Relaxed surfaces of Ni5Ga6Au4 (I4/mmm)

Miller indices refer to the conventional cell with roughly a = 2.9 Å, c = 48.3 Å. A slab's termination, or an adsorbate's site, needn't be the most stable one. Unless it was free, the lattice is the bulk crystal's, which may come from another functional.

A (001) slab (4 Au, 6 Ga and 5 Ni atoms), relaxed in RPBE with the first 11 atoms held:
15
Lattice="2.9394 0 0 0 2.9394 0 0 0 37.2909" pbc="T T F"
Ni 0 0 10.558
Ga 1.47 1.47 12.03
Ni 0 0 13.503
Ga 1.47 1.47 14.988
Ni 0 0 16.466
Ga 1.47 1.47 17.943
Ni 0 0 19.428
Ga 1.47 1.47 20.901
Ni 0 0 22.374
Ga 1.47 1.47 23.884
Au 0 0 25.821
Au 0 0 7.158
Ga 1.47 1.47 9.047
Au 1.47 1.47 28.014
Au 0 0 30.12

A (001) slab with CO2H added as an adsorbate (16 Au, 1 C, 24 Ga, 1 H, 20 Ni and 2 O atoms), relaxed in RPBE with the first 52 atoms held:
64
Lattice="5.8788 0 0 0 5.8788 0 0 0 37.2909" pbc="T T F"
Au 0 0 5.908
Au 2.939 0 5.908
Au 0 2.939 5.908
Au 2.939 2.939 5.908
Ga 1.47 1.47 7.797
Ga 4.409 1.47 7.797
Ga 1.47 4.409 7.797
Ga 4.409 4.409 7.797
Ni 0 0 9.308
Ni 2.939 0 9.308
Ni 0 2.939 9.308
Ni 2.939 2.939 9.308
Ga 1.47 1.47 10.78
Ga 4.409 1.47 10.78
Ga 1.47 4.409 10.78
Ga 4.409 4.409 10.78
Ni 0 0 12.253
Ni 2.939 0 12.253
Ni 0 2.939 12.253
Ni 2.939 2.939 12.253
Ga 1.47 1.47 13.738
Ga 4.409 1.47 13.738
Ga 1.47 4.409 13.738
Ga 4.409 4.409 13.738
Ni 0 0 15.216
Ni 2.939 0 15.216
Ni 0 2.939 15.216
Ni 2.939 2.939 15.216
Ga 1.47 1.47 16.693
Ga 4.409 1.47 16.693
Ga 1.47 4.409 16.693
Ga 4.409 4.409 16.693
Ni 0 0 18.178
Ni 2.939 0 18.178
Ni 0 2.939 18.178
Ni 2.939 2.939 18.178
Ga 1.47 1.47 19.651
Ga 4.409 1.47 19.651
Ga 1.47 4.409 19.651
Ga 4.409 4.409 19.651
Ni 0 0 21.124
Ni 2.939 0 21.124
Ni 0 2.939 21.124
Ni 2.939 2.939 21.124
Ga 1.47 1.47 22.634
Ga 4.409 1.47 22.634
Ga 1.47 4.409 22.634
Ga 4.409 4.409 22.634
Au 0 0 24.571
Au 2.939 0 24.571
Au 0 2.939 24.571
Au 2.939 2.939 24.571
Au 1.449 1.443 26.774
Au 4.429 1.443 26.774
Au 1.453 4.436 26.773
Au 4.426 4.436 26.773
Au 2.939 2.941 28.814
Au 0 2.961 28.805
Au 2.939 0.005 28.858
Au 0 0.077 29.2
C 0 5.632 31.287
H 0 1.656 31.547
O 0 4.512 31.738
O 0 0.841 32.087

A (001) slab with CO2H added as an adsorbate (16 Au, 1 C, 24 Ga, 1 H, 20 Ni and 2 O atoms), relaxed in RPBE with the first 52 atoms held:
64
Lattice="5.8788 0 0 0 5.8788 0 0 0 37.2909" pbc="T T F"
Au 0 0 5.921
Au 2.939 0 5.921
Au 0 2.939 5.921
Au 2.939 2.939 5.921
Au 1.47 1.47 8.026
Au 4.409 1.47 8.026
Au 1.47 4.409 8.026
Au 4.409 4.409 8.026
Au 0 0 10.219
Au 2.939 0 10.219
Au 0 2.939 10.219
Au 2.939 2.939 10.219
Ga 1.47 1.47 12.157
Ga 4.409 1.47 12.157
Ga 1.47 4.409 12.157
Ga 4.409 4.409 12.157
Ni 0 0 13.667
Ni 2.939 0 13.667
Ni 0 2.939 13.667
Ni 2.939 2.939 13.667
Ga 1.47 1.47 15.14
Ga 4.409 1.47 15.14
Ga 1.47 4.409 15.14
Ga 4.409 4.409 15.14
Ni 0 0 16.613
Ni 2.939 0 16.613
Ni 0 2.939 16.613
Ni 2.939 2.939 16.613
Ga 1.47 1.47 18.098
Ga 4.409 1.47 18.098
Ga 1.47 4.409 18.098
Ga 4.409 4.409 18.098
Ni 0 0 19.575
Ni 2.939 0 19.575
Ni 0 2.939 19.575
Ni 2.939 2.939 19.575
Ga 1.47 1.47 21.053
Ga 4.409 1.47 21.053
Ga 1.47 4.409 21.053
Ga 4.409 4.409 21.053
Ni 0 0 22.538
Ni 2.939 0 22.538
Ni 0 2.939 22.538
Ni 2.939 2.939 22.538
Ga 1.47 1.47 24.011
Ga 4.409 1.47 24.011
Ga 1.47 4.409 24.011
Ga 4.409 4.409 24.011
Ni 0 0 25.483
Ni 2.939 0 25.483
Ni 0 2.939 25.483
Ni 2.939 2.939 25.483
Ga 1.47 4.416 26.973
Ga 4.411 4.416 26.972
Ga 1.409 1.477 27.063
Ga 4.474 1.477 27.064
Au 0.001 4.317 29.144
Au 2.942 1.404 29.173
Au 2.942 4.336 29.161
Au 0.002 1.398 29.499
C 0.026 0.96 31.592
H 0.032 2.832 32.031
O 0.028 5.684 31.968
O 0.036 1.972 32.493

A (001) slab with CO2H added as an adsorbate (16 Au, 1 C, 24 Ga, 1 H, 20 Ni and 2 O atoms), relaxed in RPBE with the first 52 atoms held:
64
Lattice="5.8788 0 0 0 5.8788 0 0 0 37.2909" pbc="T T F"
Au 0 0 5.921
Au 2.939 0 5.921
Au 0 2.939 5.921
Au 2.939 2.939 5.921
Au 1.47 1.47 8.026
Au 4.409 1.47 8.026
Au 1.47 4.409 8.026
Au 4.409 4.409 8.026
Au 0 0 10.219
Au 2.939 0 10.219
Au 0 2.939 10.219
Au 2.939 2.939 10.219
Ga 1.47 1.47 12.157
Ga 4.409 1.47 12.157
Ga 1.47 4.409 12.157
Ga 4.409 4.409 12.157
Ni 0 0 13.667
Ni 2.939 0 13.667
Ni 0 2.939 13.667
Ni 2.939 2.939 13.667
Ga 1.47 1.47 15.14
Ga 4.409 1.47 15.14
Ga 1.47 4.409 15.14
Ga 4.409 4.409 15.14
Ni 0 0 16.613
Ni 2.939 0 16.613
Ni 0 2.939 16.613
Ni 2.939 2.939 16.613
Ga 1.47 1.47 18.098
Ga 4.409 1.47 18.098
Ga 1.47 4.409 18.098
Ga 4.409 4.409 18.098
Ni 0 0 19.575
Ni 2.939 0 19.575
Ni 0 2.939 19.575
Ni 2.939 2.939 19.575
Ga 1.47 1.47 21.053
Ga 4.409 1.47 21.053
Ga 1.47 4.409 21.053
Ga 4.409 4.409 21.053
Ni 0 0 22.538
Ni 2.939 0 22.538
Ni 0 2.939 22.538
Ni 2.939 2.939 22.538
Ga 1.47 1.47 24.011
Ga 4.409 1.47 24.011
Ga 1.47 4.409 24.011
Ga 4.409 4.409 24.011
Ni 0 0 25.483
Ni 2.939 0 25.483
Ni 0 2.939 25.483
Ni 2.939 2.939 25.483
Ga 1.525 1.399 26.98
Ga 1.442 4.394 27.004
Ga 4.463 4.369 27.043
Ga 4.453 1.318 27.077
Au 3.076 2.733 28.775
Au 0.194 1.846 29.125
Au 4.203 5.402 29.345
Au 1.295 4.829 29.456
O 3.782 5.8 31.55
O 1.558 5.189 31.656
C 2.675 5.573 32.126
H 2.679 5.74 33.225

A (001) slab with CO2H added as an adsorbate (16 Au, 1 C, 24 Ga, 1 H, 20 Ni and 2 O atoms), relaxed in RPBE with the first 52 atoms held:
64
Lattice="5.8788 0 0 0 5.8788 0 0 0 37.2909" pbc="T T F"
Au 0 0 5.908
Au 2.939 0 5.908
Au 0 2.939 5.908
Au 2.939 2.939 5.908
Ga 1.47 1.47 7.797
Ga 4.409 1.47 7.797
Ga 1.47 4.409 7.797
Ga 4.409 4.409 7.797
Ni 0 0 9.308
Ni 2.939 0 9.308
Ni 0 2.939 9.308
Ni 2.939 2.939 9.308
Ga 1.47 1.47 10.78
Ga 4.409 1.47 10.78
Ga 1.47 4.409 10.78
Ga 4.409 4.409 10.78
Ni 0 0 12.253
Ni 2.939 0 12.253
Ni 0 2.939 12.253
Ni 2.939 2.939 12.253
Ga 1.47 1.47 13.738
Ga 4.409 1.47 13.738
Ga 1.47 4.409 13.738
Ga 4.409 4.409 13.738
Ni 0 0 15.216
Ni 2.939 0 15.216
Ni 0 2.939 15.216
Ni 2.939 2.939 15.216
Ga 1.47 1.47 16.693
Ga 4.409 1.47 16.693
Ga 1.47 4.409 16.693
Ga 4.409 4.409 16.693
Ni 0 0 18.178
Ni 2.939 0 18.178
Ni 0 2.939 18.178
Ni 2.939 2.939 18.178
Ga 1.47 1.47 19.651
Ga 4.409 1.47 19.651
Ga 1.47 4.409 19.651
Ga 4.409 4.409 19.651
Ni 0 0 21.124
Ni 2.939 0 21.124
Ni 0 2.939 21.124
Ni 2.939 2.939 21.124
Ga 1.47 1.47 22.634
Ga 4.409 1.47 22.634
Ga 1.47 4.409 22.634
Ga 4.409 4.409 22.634
Au 0 0 24.571
Au 2.939 0 24.571
Au 0 2.939 24.571
Au 2.939 2.939 24.571
Au 1.47 1.448 26.757
Au 4.409 1.43 26.798
Au 1.47 4.428 26.757
Au 4.409 4.444 26.796
Au 0.004 2.937 28.806
Au 2.936 2.937 28.806
Au 2.942 5.878 28.938
Au 5.877 5.878 28.938
O 0.317 5.863 31.199
O 2.623 5.863 31.199
C 1.47 5.858 31.725
H 1.47 5.848 32.837

A (001) slab (16 Au, 24 Ga and 20 Ni atoms), relaxed in RPBE with the first 52 atoms held:
60
Lattice="5.8788 0 0 0 5.8788 0 0 0 37.2909" pbc="T T F"
Au 0 0 5.921
Au 2.939 0 5.921
Au 0 2.939 5.921
Au 2.939 2.939 5.921
Au 1.47 1.47 8.026
Au 4.409 1.47 8.026
Au 1.47 4.409 8.026
Au 4.409 4.409 8.026
Au 0 0 10.219
Au 2.939 0 10.219
Au 0 2.939 10.219
Au 2.939 2.939 10.219
Ga 1.47 1.47 12.157
Ga 4.409 1.47 12.157
Ga 1.47 4.409 12.157
Ga 4.409 4.409 12.157
Ni 0 0 13.667
Ni 2.939 0 13.667
Ni 0 2.939 13.667
Ni 2.939 2.939 13.667
Ga 1.47 1.47 15.14
Ga 4.409 1.47 15.14
Ga 1.47 4.409 15.14
Ga 4.409 4.409 15.14
Ni 0 0 16.613
Ni 2.939 0 16.613
Ni 0 2.939 16.613
Ni 2.939 2.939 16.613
Ga 1.47 1.47 18.098
Ga 4.409 1.47 18.098
Ga 1.47 4.409 18.098
Ga 4.409 4.409 18.098
Ni 0 0 19.575
Ni 2.939 0 19.575
Ni 0 2.939 19.575
Ni 2.939 2.939 19.575
Ga 1.47 1.47 21.053
Ga 4.409 1.47 21.053
Ga 1.47 4.409 21.053
Ga 4.409 4.409 21.053
Ni 0 0 22.538
Ni 2.939 0 22.538
Ni 0 2.939 22.538
Ni 2.939 2.939 22.538
Ga 1.47 1.47 24.011
Ga 4.409 1.47 24.011
Ga 1.47 4.409 24.011
Ga 4.409 4.409 24.011
Ni 0 0 25.483
Ni 2.939 0 25.483
Ni 0 2.939 25.483
Ni 2.939 2.939 25.483
Ga 1.477 4.4 26.909
Ga 1.51 1.412 27.007
Ga 4.43 1.453 27.035
Ga 4.466 4.373 27.005
Au 2.969 2.923 28.816
Au 0.174 1.923 29.186
Au 3.973 5.722 29.185
Au 0.966 4.937 29.354
